Relaxed structures from a DFT study of the I2 stacking fault on (0001) in a random hcp Ru0.667Ir0.333 alloy

They can include metastable forms and reference structures, such as a clean host or a free molecule. Learned potentials proposed many of the starting structures, and made any amorphous part.

The alloy (Ir24Ru48), relaxed in r2SCAN:
72
Lattice="8.1532 -4.7073 0 0 9.4145 0 1.3589 0.7845 12.9589" pbc="T T T"
Ir 5.431 -1.568 1.069
Ir 8.164 -1.563 1.073
Ru 1.355 0.777 1.073
Ru 4.078 0.782 1.073
Ru 6.803 0.792 1.087
Ru 2.712 3.149 1.063
Ir 5.434 3.135 1.061
Ru 8.163 3.133 1.068
Ru 1.358 5.498 1.071
Ru 4.066 5.491 1.072
Ir 6.799 5.487 1.064
Ru 2.708 7.837 1.07
Ru 8.148 -3.133 3.22
Ir 4.075 -0.794 3.21
Ru 6.811 -0.779 3.224
Ir 2.713 1.574 3.195
Ru 5.456 1.567 3.221
Ru 8.153 1.568 3.2
Ru 1.356 3.93 3.21
Ir 4.074 3.935 3.222
Ir 6.806 3.92 3.231
Ru 2.71 6.276 3.197
Ru 5.434 6.272 3.224
Ru 1.351 8.617 3.198
Ru 8.151 -1.566 5.347
Ir 1.34 0.782 5.345
Ru 2.719 3.152 5.349
Ir 1.354 5.498 5.339
Ru 2.707 7.829 5.342
Ir 5.45 -1.583 5.356
Ir 4.088 0.793 5.352
Ru 6.8 0.791 5.357
Ru 5.443 3.145 5.372
Ru 8.145 3.129 5.356
Ru 4.079 5.49 5.361
Ru 6.79 5.488 5.371
Ru 8.138 -3.139 7.5
Ir 4.083 -0.791 7.514
Ru 6.797 -0.789 7.495
Ir 2.72 1.575 7.504
Ru 5.445 1.581 7.498
Ru 8.148 1.571 7.488
Ir 1.353 3.926 7.498
Ru 4.09 3.931 7.485
Ru 6.793 3.922 7.495
Ru 2.723 6.275 7.485
Ru 5.438 6.273 7.491
Ir 1.345 8.621 7.501
Ru 8.128 -1.602 9.648
Ir 6.786 0.793 9.647
Ru 5.456 3.151 9.631
Ru 6.799 5.503 9.645
Ru 5.447 -1.58 9.655
Ru 1.333 0.781 9.672
Ru 4.084 0.775 9.662
Ir 2.718 3.121 9.674
Ru 8.152 3.165 9.651
Ir 1.359 5.515 9.664
Ir 4.101 5.5 9.661
Ru 2.712 7.853 9.662
Ru 6.787 -2.374 11.855
Ru 2.703 -0.023 11.884
Ir 5.4 -0.02 11.86
Ir 8.176 -0.006 11.862
Ru 1.351 2.323 11.861
Ir 4.058 2.357 11.867
Ir 6.808 2.38 11.859
Ru 2.74 4.72 11.886
Ru 5.421 4.729 11.879
Ru 8.173 4.712 11.857
Ru 1.382 7.075 11.879
Ru 4.065 7.052 11.886

The alloy (Ir24Ru48), relaxed in r2SCAN:
72
Lattice="8.1532 -4.7072 0 0 9.4145 0 -1.3589 -0.7845 12.959" pbc="T T T"
Ru 4.064 -2.373 1.091
Ir 6.792 -2.374 1.101
Ru -0.008 -0.005 1.092
Ru 2.707 -0.003 1.069
Ir 5.414 0.006 1.072
Ru 1.379 2.36 1.095
Ru 4.064 2.376 1.088
Ir 6.795 2.379 1.087
Ir 0.029 4.713 1.077
Ru 2.739 4.687 1.086
Ru 5.421 4.7 1.098
Ru 1.366 7.069 1.085
Ru 6.794 -3.933 3.24
Ir 2.715 -1.577 3.23
Ru 5.439 -1.569 3.244
Ir 1.348 0.791 3.238
Ir 4.086 0.796 3.245
Ru 5.432 3.139 3.245
Ru 4.077 5.483 3.238
Ru 6.795 0.786 3.268
Ru 0.006 3.143 3.253
Ru 2.719 3.143 3.252
Ir 1.352 5.485 3.254
Ru -0.006 7.841 3.259
Ir 4.067 -2.356 5.384
Ir 6.813 -2.349 5.382
Ru -0.002 -0.014 5.386
Ir 2.713 0.007 5.408
Ru 5.448 0.015 5.392
Ru 6.803 2.345 5.381
Ru 1.359 2.369 5.391
Ru 4.07 2.36 5.387
Ru 0.001 4.711 5.4
Ru 2.701 4.697 5.386
Ir 5.436 4.693 5.369
Ru 1.345 7.054 5.407
Ru 6.808 -3.93 7.53
Ru 2.704 -1.575 7.55
Ir 5.44 -1.56 7.525
Ir 1.356 0.789 7.541
Ru 4.075 0.791 7.524
Ru 6.81 0.788 7.516
Ru 2.705 3.145 7.526
Ir 5.442 3.133 7.516
Ru 0.019 3.151 7.532
Ru 1.351 5.49 7.536
Ir 4.061 5.486 7.543
Ru 0.01 7.838 7.526
Ru 4.063 -2.354 9.674
Ir 6.808 -2.357 9.675
Ru 0.005 0 9.663
Ru 2.707 -0.003 9.68
Ir 5.433 0.001 9.677
Ru 1.363 2.362 9.673
Ir 4.064 2.356 9.678
Ir 6.807 2.355 9.672
Ru 0.016 4.71 9.669
Ru 2.705 4.705 9.67
Ru 5.437 4.707 9.679
Ru 1.362 7.059 9.664
Ir 6.816 -3.933 11.84
Ru 2.704 -1.561 11.819
Ir 5.426 -1.546 11.846
Ru 1.374 0.791 11.825
Ru 4.051 0.793 11.827
Ru 6.818 0.782 11.834
Ru 0.039 3.145 11.83
Ru 2.697 3.129 11.835
Ru 5.426 3.136 11.84
Ru 1.357 5.483 11.816
Ir 4.044 5.479 11.834
Ir 0.021 7.834 11.846

The alloy (Ir24Ru48), relaxed in r2SCAN:
72
Lattice="8.1532 -4.7072 0 0 9.4145 0 0 -1.5691 12.9596" pbc="T T T"
Ru 6.776 -3.933 1.035
Ru 2.745 -1.56 1.018
Ru 5.413 -1.575 1.03
Ru 1.385 0.785 1.041
Ru 4.063 0.801 1.002
Ir 6.768 0.8 1.044
Ru 2.737 3.132 1.012
Ru 5.414 3.149 1.023
Ir 8.15 3.153 1.045
Ir 1.383 5.494 1.02
Ru 4.09 5.485 1.023
Ir 0.013 3.116 1.054
Ru 8.149 -4.719 3.242
Ir 4.074 -2.366 3.216
Ru 6.811 -2.357 3.238
Ir 2.689 0.016 3.229
Ir 5.455 0.014 3.24
Ru 1.359 2.355 3.244
Ru 6.795 2.357 3.239
Ir 2.71 4.693 3.249
Ru 5.445 4.69 3.23
Ru 4.074 2.368 3.259
Ru 0 4.703 3.27
Ru 1.34 7.054 3.271
Ir 5.426 -3.143 5.394
Ru 1.362 -0.795 5.404
Ir 4.076 -0.782 5.414
Ru 6.801 -0.773 5.4
Ir 0.016 1.572 5.393
Ru 2.721 1.577 5.408
Ru 5.43 1.573 5.404
Ru 1.362 3.925 5.416
Ru 4.06 3.914 5.405
Ir 6.793 3.911 5.39
Ru 0.008 6.272 5.397
Ru 2.709 6.268 5.418
Ir 6.795 -2.35 7.543
Ru 0.014 -0.011 7.55
Ru 5.428 0.002 7.543
Ir 6.798 2.343 7.535
Ru 1.38 2.366 7.541
Ru 4.063 2.358 7.54
Ru 0.016 4.706 7.524
Ru 2.709 4.705 7.546
Ru 1.371 7.052 7.535
Ru 4.06 -2.359 7.569
Ir 2.719 0.001 7.559
Ir 5.416 4.702 7.564
Ru 5.415 -3.134 9.689
Ru 1.369 -0.787 9.679
Ru 4.067 -0.786 9.705
Ir 6.792 -0.779 9.68
Ir 0.018 1.569 9.675
Ru 2.721 1.578 9.695
Ir 5.416 1.575 9.698
Ru 1.377 3.926 9.681
Ru 4.059 3.921 9.692
Ru 6.792 3.924 9.689
Ir 0.015 6.277 9.678
Ru 2.723 6.274 9.684
Ru 4.067 -2.349 11.827
Ir 6.79 -2.347 11.837
Ir 0.008 -0.003 11.83
Ru 2.723 0.007 11.829
Ru 5.426 0.005 11.833
Ru 1.381 2.36 11.821
Ru 4.069 2.354 11.83
Ru 6.787 2.351 11.837
Ru 0.006 4.704 11.827
Ru 2.718 4.708 11.818
Ir 5.421 4.703 11.834
Ir 1.368 7.061 11.831

The alloy (Ir24Ru48), relaxed in r2SCAN:
72
Lattice="8.1532 -4.7072 0 0 9.4145 0 1.3589 -0.7845 12.9591" pbc="T T T"
Ru 2.725 -1.568 1.022
Ru 5.422 -1.572 1.033
Ir 8.16 -1.574 1.044
Ru 1.368 0.782 1.035
Ru 4.07 0.786 1.002
Ir 6.78 0.791 1.032
Ru 2.727 3.141 1.015
Ru 5.422 3.142 1.024
Ir 8.153 3.148 1.032
Ir 1.375 5.492 1.021
Ru 4.075 5.484 1.019
Ru 6.784 5.488 1.036
Ru 8.141 -3.152 3.175
Ru 1.349 -0.774 3.192
Ir 4.072 -0.795 3.181
Ru 6.8 -0.805 3.197
Ir 2.707 1.581 3.179
Ir 5.443 1.592 3.197
Ru 8.15 1.567 3.206
Ru 1.359 3.929 3.188
Ru 4.096 3.932 3.182
Ru 6.783 3.943 3.175
Ir 2.722 6.266 3.199
Ru 5.453 6.261 3.167
Ir 6.77 -2.351 5.375
Ru 2.71 -0.02 5.408
Ir 5.439 0.002 5.401
Ru 8.169 0.029 5.393
Ru 6.795 2.348 5.402
Ir 1.385 2.369 5.389
Ru 4.088 2.381 5.413
Ru 2.726 4.717 5.425
Ru 5.405 4.691 5.399
Ir 8.16 4.685 5.377
Ru 1.368 7.047 5.407
Ru 4.052 7.044 5.422
Ru 2.732 -1.573 7.55
Ru 5.429 -1.574 7.572
Ir 8.155 -1.568 7.55
Ru 1.369 0.778 7.563
Ir 4.077 0.788 7.568
Ru 6.789 0.786 7.553
Ru 2.733 3.146 7.561
Ru 5.424 3.143 7.554
Ir 8.156 3.133 7.555
Ru 1.37 5.491 7.551
Ru 4.073 5.492 7.568
Ir 6.782 5.489 7.571
Ru 8.15 -4.705 9.709
Ru 4.087 -2.355 9.692
Ru 6.772 -2.356 9.708
Ru 2.729 -0.002 9.694
Ru 5.425 -0.006 9.71
Ir 8.149 0.004 9.699
Ir 1.377 2.35 9.699
Ru 4.085 2.36 9.709
Ir 6.774 2.356 9.713
Ru 2.737 4.706 9.694
Ru 5.424 4.701 9.702
Ir 1.376 7.061 9.698
Ir 2.733 -1.571 11.84
Ru 5.424 -1.564 11.841
Ir 8.143 -1.563 11.844
Ir 1.369 0.775 11.847
Ru 4.086 0.791 11.846
Ru 6.775 0.79 11.848
Ru 2.744 3.145 11.834
Ru 1.366 5.49 11.836
Ru 4.079 5.493 11.828
Ir 6.773 5.485 11.85
Ru 5.426 3.138 11.854
Ru 8.138 3.134 11.855

The alloy (Ir24Ru48), relaxed in r2SCAN:
72
Lattice="8.1532 -4.7072 0 0 9.4145 0 -1.3589 0.7845 12.9583" pbc="T T T"
Ru 2.729 -1.566 1.028
Ru 5.423 -1.578 1.045
Ru 1.369 0.784 1.047
Ru 4.068 0.786 1.016
Ir 6.782 0.789 1.04
Ru 2.731 3.14 1.032
Ru 5.425 3.146 1.038
Ir 1.378 5.489 1.033
Ru 4.081 5.483 1.041
Ir 0.008 3.128 1.056
Ru 6.786 5.486 1.062
Ir 0 7.857 1.053
Ru 1.359 -0.782 3.193
Ir 4.078 -0.793 3.173
Ru 6.797 -0.788 3.19
Ru 0.005 1.559 3.182
Ir 2.709 1.576 3.175
Ir 5.44 1.577 3.19
Ru 1.366 3.924 3.185
Ru 4.08 3.925 3.185
Ru 6.79 3.927 3.175
Ru 0.001 6.279 3.195
Ir 2.718 6.272 3.19
Ru 5.438 6.266 3.172
Ir 5.441 -1.576 5.349
Ru 1.348 0.757 5.343
Ru 6.831 0.811 5.348
Ir 0.015 3.15 5.338
Ru 5.441 3.147 5.335
Ru 2.724 3.158 5.334
Ru 1.356 5.492 5.347
Ru 4.062 5.466 5.336
Ir 6.799 5.469 5.344
Ru 0.004 7.84 5.334
Ru 2.687 7.835 5.343
Ir 4.064 0.805 5.373
Ir 5.436 0.013 7.542
Ru 6.821 2.353 7.549
Ir 5.432 4.702 7.539
Ru 6.805 -2.362 7.567
Ru 0.027 -0.008 7.554
Ru 2.699 -0.007 7.569
Ir 1.364 2.35 7.566
Ru 4.058 2.351 7.551
Ru 0.019 4.733 7.553
Ru 2.695 4.71 7.554
Ru 1.352 7.061 7.567
Ir 4.051 7.059 7.562
Ru 5.431 -3.135 9.717
Ru 1.363 -0.784 9.713
Ru 4.057 -0.784 9.719
Ir 6.807 -0.789 9.702
Ru 0.007 1.565 9.708
Ru 2.709 1.568 9.727
Ir 5.429 1.574 9.708
Ru 1.365 3.93 9.727
Ir 4.06 3.928 9.719
Ir 6.806 3.923 9.717
Ru 0.013 6.274 9.718
Ru 2.707 6.273 9.718
Ru 0.025 4.71 11.848
Ru 1.363 7.06 11.842
Ir 6.802 -2.363 11.864
Ir 0.013 -0.001 11.861
Ru 2.71 0.005 11.851
Ir 5.426 0.006 11.862
Ru 1.366 2.362 11.855
Ru 4.057 2.363 11.864
Ru 6.8 2.354 11.854
Ru 2.71 4.707 11.867
Ru 5.42 4.708 11.87
Ir 4.059 7.052 11.861

The alloy (Ir24Ru48), relaxed in r2SCAN:
72
Lattice="8.1532 -4.7072 0 0 9.4145 0 0 1.5691 12.9594" pbc="T T T"
Ru 4.069 0.793 1.029
Ru 2.731 3.143 1.041
Ru 2.722 7.848 1.048
Ru 5.428 -1.575 1.057
Ru 1.365 0.785 1.061
Ir 6.784 0.789 1.061
Ir 0.007 3.129 1.078
Ru 5.425 3.15 1.051
Ir 8.15 3.151 1.069
Ir 1.373 5.493 1.051
Ru 4.079 5.486 1.051
Ru 6.786 5.485 1.071
Ru 8.152 -3.152 3.192
Ir 4.075 -0.794 3.176
Ru 6.797 -0.789 3.199
Ir 2.704 1.576 3.185
Ir 5.441 1.585 3.197
Ru 1.37 3.925 3.207
Ru 4.079 3.926 3.196
Ru 6.789 3.927 3.198
Ru 0.003 6.281 3.225
Ir 2.717 6.268 3.21
Ru 5.437 6.263 3.176
Ru 1.353 8.629 3.212
Ir 5.429 -1.576 5.339
Ru 1.356 0.774 5.338
Ru 6.803 0.797 5.343
Ir 0.015 3.139 5.337
Ru 2.721 3.148 5.336
Ru 5.432 3.145 5.34
Ru 1.358 5.492 5.343
Ru 4.067 5.481 5.336
Ir 6.795 5.481 5.332
Ru 0.003 7.843 5.339
Ru 2.709 7.841 5.348
Ir 4.076 0.787 5.353
Ru 4.053 -0.785 7.519
Ir 6.799 -0.771 7.51
Ru 0.022 1.565 7.508
Ir 2.713 1.576 7.513
Ru 5.433 1.57 7.5
Ru 1.383 3.939 7.499
Ru 4.051 3.929 7.477
Ir 6.805 3.898 7.502
Ru 0.018 6.275 7.479
Ru 2.699 6.278 7.492
Ir 5.411 6.278 7.515
Ru 1.371 8.608 7.479
Ru 6.79 -2.361 9.718
Ru 2.744 -0.01 9.718
Ru 5.404 0.004 9.706
Ir 6.782 2.348 9.697
Ru 1.376 2.353 9.7
Ru 4.06 2.352 9.733
Ir 0.026 4.701 9.692
Ru 2.718 4.71 9.724
Ir 5.406 4.714 9.723
Ru 1.392 7.06 9.724
Ru 4.061 7.067 9.714
Ir 0.019 9.419 9.707
Ir 5.423 -1.575 11.872
Ir 1.368 0.786 11.872
Ru 4.069 0.79 11.873
Ir 6.79 0.791 11.868
Ir 0.005 3.135 11.868
Ru 2.723 3.145 11.878
Ru 5.425 3.145 11.874
Ru 1.379 5.495 11.867
Ru 4.075 5.492 11.886
Ru 6.783 5.489 11.877
Ru 0.004 7.844 11.871
Ru 2.721 7.846 11.866

The alloy (Ir24Ru48), relaxed in r2SCAN:
72
Lattice="8.1532 -4.7072 0 0 9.4145 0 1.3589 0.7845 12.9594" pbc="T T T"
Ru 5.431 -1.576 1.076
Ir 8.157 -1.581 1.081
Ru 1.358 0.783 1.079
Ru 4.07 0.788 1.051
Ir 6.788 0.787 1.063
Ru 2.724 3.142 1.065
Ru 5.431 3.146 1.07
Ir 8.154 3.147 1.077
Ir 1.372 5.492 1.064
Ru 4.078 5.487 1.071
Ru 6.792 5.487 1.077
Ru 2.72 7.845 1.066
Ru 8.155 -3.149 3.21
Ir 4.073 -0.795 3.194
Ru 6.802 -0.785 3.217
Ir 2.703 1.578 3.204
Ir 5.444 1.585 3.212
Ru 8.159 1.575 3.239
Ru 1.369 3.928 3.221
Ru 4.077 3.927 3.205
Ru 6.794 3.928 3.208
Ir 2.715 6.269 3.227
Ru 5.438 6.265 3.193
Ru 1.354 8.629 3.223
Ir 5.427 -1.574 5.346
Ir 8.171 -1.567 5.344
Ru 5.43 3.147 5.347
Ir 6.794 5.477 5.333
Ru 1.353 0.772 5.356
Ir 4.074 0.793 5.367
Ru 6.805 0.8 5.351
Ru 8.158 3.131 5.351
Ru 2.72 3.155 5.359
Ru 1.357 5.495 5.369
Ru 4.064 5.48 5.355
Ru 2.703 7.841 5.374
Ru 8.16 -3.146 7.506
Ru 4.067 -0.786 7.511
Ir 6.798 -0.776 7.499
Ir 2.715 1.57 7.505
Ru 5.436 1.576 7.494
Ru 8.16 1.571 7.483
Ru 1.372 3.933 7.495
Ru 4.069 3.927 7.486
Ir 6.794 3.916 7.494
Ru 2.71 6.274 7.495
Ir 5.423 6.273 7.509
Ru 1.362 8.623 7.483
Ru 1.36 0.785 9.643
Ru 2.722 3.163 9.647
Ru 1.395 5.505 9.645
Ru 2.723 7.841 9.637
Ru 5.395 -1.575 9.664
Ir 8.173 -1.576 9.653
Ru 4.062 0.77 9.659
Ir 6.783 0.782 9.666
Ir 5.412 3.141 9.67
Ir 8.186 3.146 9.665
Ru 4.053 5.495 9.653
Ru 6.799 5.495 9.667
Ir 6.767 -2.379 11.873
Ir 2.735 -0.002 11.862
Ru 5.421 0.001 11.874
Ir 8.149 0.016 11.864
Ir 1.378 2.343 11.855
Ru 4.097 2.366 11.888
Ru 6.773 2.359 11.881
Ru 2.754 4.713 11.852
Ru 5.436 4.695 11.897
Ru 8.131 4.698 11.871
Ru 1.362 7.057 11.855
Ru 4.083 7.056 11.863
